Relaxed structures: amorphous Ti38Zr33La29 oxide

A learned potential made each cell by melting and quenching, and DFT then relaxed it at 0 K.

A cell of the glass, with its volume free (La10O65Ti13Zr12), relaxed in r2SCAN+rVV10:
100
Lattice="11.0347 0 0 0 11.0347 0 0 0 11.0347" pbc="T T T"
O 9.739 2.621 0.249
O 1.432 6.808 0.152
O 5.689 9.147 0.177
O 7.011 3.398 0.337
O 4.13 3.635 0.315
La 9.957 7.561 0.382
O 3.116 0.916 0.477
La 1.26 10.603 0.667
O 9.396 5.157 0.992
Ti 4.528 7.981 0.967
O 9.809 10.934 1.003
O 2.848 8.782 1.237
Ti 0.092 3.824 1.251
O 5.412 1.102 1.477
O 3.549 6.118 1.576
O 5.955 6.837 1.607
Zr 3.767 2.256 1.838
La 7.685 1.768 1.928
O 1.609 3.058 2.11
Zr 1.785 7.198 2.138
O 0.281 8.484 2.108
O 0.555 5.363 2.251
O 8.549 7.723 2.335
O 4.888 9.099 2.681
O 9.724 3.244 2.81
Ti 5.194 5.429 2.792
O 0.833 0.035 2.951
Zr 6.745 8.216 3.051
O 4.019 3.96 3.18
O 7.39 10.123 3.234
La 9.148 5.538 3.348
O 6.776 4.812 3.445
La 9.86 9.809 3.399
O 3.385 0.886 3.506
Zr 1.849 4.357 3.848
Ti 4.293 10.37 3.844
O 2.025 6.397 4.005
O 4.876 6.715 3.992
O 6.527 1.841 4.059
O 9.085 0.953 4.162
Ti 1.634 0.159 4.495
O 1.141 2.063 4.663
Zr 10.145 2.583 4.687
O 2.908 9.656 4.745
O 0.055 4.45 4.776
O 9.875 7.506 4.75
O 7.04 7.634 4.96
Zr 7.284 0.262 5.058
O 5.372 10.512 5.288
O 0.417 10.131 5.356
La 6.193 3.391 5.729
O 2.758 3.783 5.698
O 8.58 9.85 5.785
Ti 5.009 6.985 5.879
La 1.101 7.57 5.888
Ti 8.613 8.071 5.909
O 8.641 3.33 5.952
O 3.268 6.57 6.363
Ti 1.593 2.46 6.534
O 5.533 5.503 6.646
O 2.255 0.819 6.742
O 10.751 1.962 6.774
O 7.097 1.232 6.86
O 5.221 8.265 7.167
O 8.051 6.856 7.289
O 10.162 8.42 7.277
Zr 3.479 4.818 7.448
O 10.955 5.935 7.356
La 4.044 10.283 7.363
Ti 9.019 2.513 7.626
O 4.797 3.254 7.645
O 2.038 8.879 7.651
La 0.064 10.566 7.796
O 1.702 3.622 8.007
Ti 9.499 7.083 8.314
O 9.046 0.761 8.522
O 9.953 3.623 8.719
Ti 0.439 4.916 8.748
Ti 7.043 0.78 8.842
O 7.521 2.899 8.765
O 6.064 10.294 8.805
O 2.064 6.033 8.862
La 6.306 7.591 9.171
O 4.337 5.1 9.298
O 5.361 1.527 9.569
O 7.033 5.356 9.647
O 8.585 8.066 9.598
Zr 2.219 8.176 9.563
Zr 5.652 3.611 9.726
O 10.074 5.895 9.695
O 3.358 9.96 9.715
O 0.247 0.677 9.869
O 0.457 8.986 9.98
O 4.015 7.299 10.324
Zr 8.585 4.283 10.36
Ti 9.615 0.916 10.549
O 7.653 0.656 10.614
O 1.03 4.237 10.718
Zr 2.923 5.302 10.787
Zr 4.866 11.025 10.793

A cell of the glass, with its volume free (La10O63Ti13Zr11), relaxed in r2SCAN+rVV10:
97
Lattice="10.7794 0 0 0 10.7794 0 0 0 10.7794" pbc="T T T"
Ti 7.79 1.704 0.009
O 10.729 6.446 0.035
O 9.66 9.124 0.022
O 2.94 8.57 0.13
Zr 0.857 8.358 0.322
O 7.56 10.518 0.291
O 3.415 0.563 0.37
O 9.769 1.135 0.389
O 3.718 3.797 0.372
O 8.168 7.121 0.686
O 5.634 8.476 0.757
O 10.364 3.894 0.981
Ti 1.822 0.81 1.2
O 4.379 6.261 1.257
La 5.79 4.081 1.444
La 5.422 0.032 1.498
La 1.746 4.827 1.55
Zr 9.289 10.266 1.698
O 7.637 2.141 1.853
O 8.392 5.088 2.025
O 0.72 9.949 1.954
O 1.57 7.303 2.163
Ti 4.957 7.596 2.364
O 1.124 2.228 2.482
Ti 8.459 6.828 2.621
O 9.76 8.227 2.564
O 7.523 9.918 2.679
O 3.061 0.816 2.844
O 6.684 7.195 3.006
O 4.205 9.151 2.966
O 3.437 3.79 3.287
Ti 0.734 8.368 3.307
La 9.16 3.225 3.404
O 0.248 4.855 3.487
O 9.595 0.1 3.726
Ti 2.328 2.327 3.867
O 6.743 4.107 3.937
O 4.587 6.326 3.863
O 5.64 0.397 4.077
Ti 3.876 10.506 4.368
Ti 7.546 10.712 4.351
O 8.51 6.318 4.47
O 1.6 9.768 4.487
Zr 6.452 5.904 4.734
Ti 3.546 5.06 4.838
O 0.22 7.479 4.794
Ti 0.129 0.007 4.989
O 7.927 1.642 4.965
O 0.763 1.652 5.133
O 3.435 1.423 5.247
O 2.091 3.823 5.361
Zr 0.587 5.333 5.351
O 2.466 6.339 5.5
O 7.559 9.401 5.548
La 5.809 2.468 5.554
O 4.019 9.342 5.712
O 4.946 4.742 5.895
O 9.947 4.042 6.154
La 9.03 7.68 6.499
O 10.442 9.839 6.477
O 6.725 6.757 6.599
La 1.956 8.447 6.647
O 5.756 0.738 7.067
O 0.289 6.499 7.112
La 1.951 2.185 7.213
La 5.804 9.138 7.275
O 7.078 3.709 7.431
O 2.06 10.698 7.832
Zr 9.07 3.533 7.873
O 2.04 4.294 8.272
Zr 6.572 5.51 8.336
O 10.443 2.007 8.394
O 3.692 8.363 8.414
O 8.218 8.955 8.429
O 4.193 2.553 8.495
O 8.609 5.69 8.529
Ti 5.755 1.324 8.795
La 10.098 10.467 8.805
O 7.626 1.223 8.883
O 4.602 5.443 8.86
Zr 0.877 5.975 8.972
O 0.926 8.185 9.023
O 6.146 7.493 9.175
O 10.485 4.356 9.296
Ti 3.518 4.075 9.388
O 5.165 10.462 9.384
Zr 3.024 10.086 9.489
O 8.551 3.233 10.065
Zr 4.274 7.189 10.135
O 2.508 5.971 10.174
Zr 7.505 8.59 10.315
Ti 10.608 2.689 10.393
O 6.805 5.051 10.395
O 1.194 10.466 10.416
O 5.945 2.033 10.704
O 1.536 2.31 10.683
Zr 8.94 5.236 10.735

A cell of the glass, with its volume free (La10O63Ti13Zr11), relaxed in r2SCAN+rVV10:
97
Lattice="10.8038 0 0 0 10.8038 0 0 0 10.8038" pbc="T T T"
La 9.741 1.608 0.014
O 1.408 0.955 0.287
Zr 2.667 6.428 0.354
O 4.647 7.42 0.401
O 8.704 3.823 0.541
Zr 10.349 5.212 0.525
O 0.717 3.464 0.775
O 5.898 1.647 1.035
O 2.145 8.353 1.035
O 9.662 10.092 0.952
La 3.5 0.21 1.344
O 3.202 2.776 1.494
O 9.436 6.575 1.571
O 7.205 7.983 1.654
La 5.542 4.107 1.752
O 1.171 5.725 1.801
O 3.589 5.391 1.931
Ti 5.429 7.871 2.029
O 8.536 1.446 2.16
Ti 6.723 1.047 2.623
O 4.697 9.372 2.625
Zr 2.031 3.987 2.685
Ti 9.211 10.32 2.739
La 1.048 7.729 3.078
Zr 8.221 6.771 3.165
O 7.419 10.27 3.207
O 5.646 6.658 3.322
O 4.827 0.822 3.381
O 7.429 4.839 3.352
O 0.518 2.794 3.453
O 9.714 8.681 3.481
O 2.19 10.57 3.585
O 6.645 2.485 3.752
La 9.132 3.035 3.942
O 10.295 0.425 3.96
O 9.955 5.632 4.095
O 3.223 7.892 4.085
O 2.78 2.425 4.179
O 4.68 4.132 4.175
Ti 1.234 1.179 4.32
O 2.059 5.32 4.395
Ti 4.553 2.144 4.642
Zr 3.966 9.799 4.585
Zr 4.018 6.141 4.666
Ti 6.496 4.237 5.005
O 8.013 7.58 4.986
O 0.896 7.629 5.513
O 5.533 9.048 5.623
Zr 0.355 5.556 5.66
O 4.137 0.792 5.771
O 8.06 4.476 5.907
O 5.809 5.731 5.903
O 1.07 1.023 6.132
O 8.981 1.948 6.061
O 5.939 2.75 6.107
La 9.598 9.13 6.063
O 2.869 9.44 6.462
Zr 7.692 6.437 6.633
O 3.533 6.658 6.55
O 7.675 10.69 6.585
O 0.444 3.77 6.663
O 9.716 6.575 6.902
Ti 2.133 7.872 6.929
Ti 6.319 9.539 7.125
Zr 7.256 1.754 7.296
O 3.326 3.744 7.322
Zr 10.464 1.949 7.425
O 7.771 8.376 7.485
O 1.291 5.948 7.648
La 3.052 0.816 7.794
O 0.677 8.433 7.975
O 5.632 0.347 8.075
Ti 1.841 4.183 8.092
La 4.719 5.499 8.399
O 7.057 5.718 8.394
O 5.535 8.401 8.548
O 8.827 2.638 8.594
O 10.465 0.366 8.674
Ti 10.51 6.774 8.675
O 1.26 2.54 8.856
O 6.345 2.665 9.01
O 3.181 7.218 9.207
O 9.604 5.249 9.357
O 2.926 9.917 9.412
O 9.537 8.061 9.529
Zr 7.716 4.21 9.602
Ti 4.231 8.695 9.738
O 2.684 4.553 9.863
O 7.601 0.439 9.978
Ti 5.876 1.049 9.977
O 3.811 1.689 9.983
O 0.765 6.584 10.241
La 0.681 9.422 10.151
La 7.632 8.893 10.276
O 6.004 4.819 10.53
Ti 2.244 2.601 10.641
O 5.287 10.065 10.702

A cell of the glass, with its volume free (La10O65Ti13Zr12), relaxed in r2SCAN+rVV10:
100
Lattice="10.8891 0 0 0 10.8891 0 0 0 10.8891" pbc="T T T"
O 4.388 2.544 0.039
O 10.402 0.647 0.122
O 0.138 4.742 0.11
O 8.241 1.984 0.237
Zr 10.099 2.844 0.237
O 6.017 0.455 0.349
O 9.01 6.556 0.42
O 2.58 5.127 0.547
O 3.287 7.795 0.614
O 5.598 5.637 0.745
Zr 8.248 0.079 0.888
O 9.054 9.074 0.894
O 1.348 2.805 1.193
Ti 5.245 7.477 1.192
O 3.349 10.639 1.298
Zr 10.554 7.902 1.398
O 6.5 3.302 1.459
O 1.157 9.176 1.648
O 6.979 7.635 1.667
Ti 1.123 4.675 1.811
Ti 5.141 0.128 1.918
La 4.268 3.759 2.016
La 7.844 5.122 2.032
La 1.225 0.718 2.245
O 10.003 3.712 2.281
O 0.21 6.245 2.436
O 4.961 9.144 2.447
O 9.721 0.304 2.512
Zr 2.925 8.663 2.546
O 7.005 10.82 2.588
O 4.766 1.529 2.946
O 4.374 6.822 2.885
O 2.341 4.7 3.203
O 9.938 8.436 3.455
O 2.603 10.329 3.825
O 7.25 6.112 4.015
O 2.059 7.49 4.043
Ti 9.469 10.281 4.101
O 7.815 3.67 4.213
La 6.437 8.252 4.204
O 0.749 2.09 4.266
Zr 9.87 3.275 4.328
O 4.807 4.192 4.351
La 6.781 1.501 4.465
Zr 3.448 5.967 4.5
Zr 0.113 7.156 4.724
O 9.187 1.416 4.894
O 10.769 5.19 4.938
O 7.915 9.903 4.93
Ti 6.488 4.901 5.251
O 10.681 10.265 5.422
Ti 3.365 10.496 5.467
O 4.372 8.966 5.552
O 4.488 1.117 5.665
O 5.212 6.34 5.671
Zr 0.416 1.29 6.134
O 2.865 4.853 6.096
Zr 3.913 3.065 6.209
O 6.037 3.339 6.372
O 10.259 3.266 6.424
O 9.718 7.746 6.379
O 1.238 6.903 6.486
O 2.054 0.047 6.568
O 7.789 5.218 6.649
O 7.043 0.807 6.693
Zr 0.87 4.705 6.847
O 7.125 8.048 6.844
O 1.843 2.78 6.962
La 8.641 9.995 7.325
Ti 8.377 6.804 7.354
La 4.875 7.787 7.585
Ti 5.531 0.962 7.729
O 9.958 0.995 7.744
La 8.201 3.008 7.835
O 4.238 2.353 8.038
O 10.204 5.677 8.012
O 4.867 10.21 8.142
Zr 0.439 7.776 8.186
O 0.09 9.684 8.567
O 1.73 5.239 8.761
O 2.528 7.971 8.781
O 9.201 7.692 8.925
O 6.66 1.506 9.02
O 7.033 6.525 8.981
O 4.187 5.903 9.132
Ti 0.192 0.556 9.32
O 0.158 2.526 9.382
O 6.35 3.849 9.482
O 1.964 0.66 9.626
La 2.481 3.022 9.599
Ti 5.802 5.473 9.805
O 7.908 9.997 9.81
O 8.898 4.175 9.928
Ti 9.926 5.679 9.922
Ti 2.467 6.407 10.016
La 3.451 9.832 10.038
O 0.584 7.157 10.282
Zr 7.744 8.137 10.42
O 5.611 8.203 10.38
Ti 6.212 2.354 10.733

A cell of the glass, with its volume free (La10O65Ti14Zr11), relaxed in r2SCAN+rVV10:
100
Lattice="10.8255 0 0 0 10.8255 0 0 0 10.8255" pbc="T T T"
O 3.727 8.738 0
Ti 8.745 6.412 0.292
Zr 7.76 1.04 0.59
O 5.835 10.339 0.565
Zr 0.045 1.764 0.669
O 10.502 5.85 0.844
O 4.62 6.108 0.77
O 9.101 2.583 1.049
O 8.538 8.314 0.953
O 9.652 0.017 1.058
O 3.561 3.122 1.107
O 6.069 1.981 1.29
Zr 2.277 9.849 1.338
O 2.175 6.673 1.527
La 5.887 7.961 1.458
La 5.702 4.227 1.708
O 1.057 3.259 1.783
Ti 2.273 4.722 1.817
O 7.832 5.811 1.805
O 3.787 0.361 1.944
O 1.332 0.788 2.007
Ti 5.598 0.481 2.482
O 3.566 8.759 2.535
O 7.541 0.497 2.631
O 0.841 8.966 2.563
Zr 2.933 2.029 2.68
La 9.591 4.447 2.733
La 9.333 9.477 2.943
Ti 1.216 7.164 2.99
O 3.451 4.245 3.208
O 1.065 5.228 3.282
O 10.13 7.088 3.384
O 5.273 6.952 3.537
O 5.885 9.583 3.494
O 7.027 3.829 3.599
O 4.932 1.541 3.84
O 9.832 2.283 3.974
Ti 4.009 8.169 4.104
O 2.466 7.192 4.359
O 2.209 2.102 4.638
O 7.903 7.777 4.729
La 7.463 1.95 4.792
Ti 0.395 1.98 5.036
La 6.562 5.69 5.017
O 8.499 10.44 4.994
O 8.987 5.077 5.051
Ti 9.594 7.046 5.124
La 2.353 4.899 5.407
Zr 6.573 9.312 5.422
O 4.086 9.396 5.587
O 10.381 8.608 5.781
O 0.34 6.104 5.88
O 0.088 0.602 6.113
O 4.487 5.385 6.068
O 6.191 0.285 6.318
La 3.935 1.1 6.337
O 0.296 3.303 6.299
O 5.847 2.842 6.418
O 5.719 7.755 6.42
Ti 9.501 10.112 6.522
Ti 9.794 4.845 6.753
O 2.309 7.423 7.019
O 9.126 6.607 7.101
O 3.347 3.334 7.296
Ti 5.028 4.153 7.341
Ti 3.868 8.19 7.316
O 7.94 9.382 7.253
O 8.863 0.924 7.473
O 6.841 5.134 7.481
O 9 3.49 7.728
Zr 0.332 7.329 7.742
O 1.745 1.221 8.029
Zr 10.544 2.013 8.076
O 0.247 5.212 8.153
O 0.028 9.424 8.203
O 3.118 9.677 8.241
Zr 6.97 0.388 8.291
La 7.078 7.422 8.375
O 4.366 7.028 8.693
O 4.937 0.977 8.829
O 5.748 9.427 8.806
Ti 1.592 10.469 9.005
Zr 7.473 4.112 9.134
O 5.291 3.914 9.222
O 9.4 7.546 9.508
O 7.418 2.081 9.571
La 3.221 2.709 9.635
O 1.255 6.9 9.553
O 10.645 0.682 9.652
O 0.478 3.085 9.801
O 8.041 10.41 9.849
Ti 4.595 10.258 9.94
O 9.211 4.797 9.989
Ti 0.356 5.112 10.019
O 7.081 5.976 10.193
Zr 9.767 9.415 10.239
Zr 3.187 6.771 10.338
O 2.766 0.368 10.368
O 2.226 4.835 10.599
O 0.98 9.433 10.622
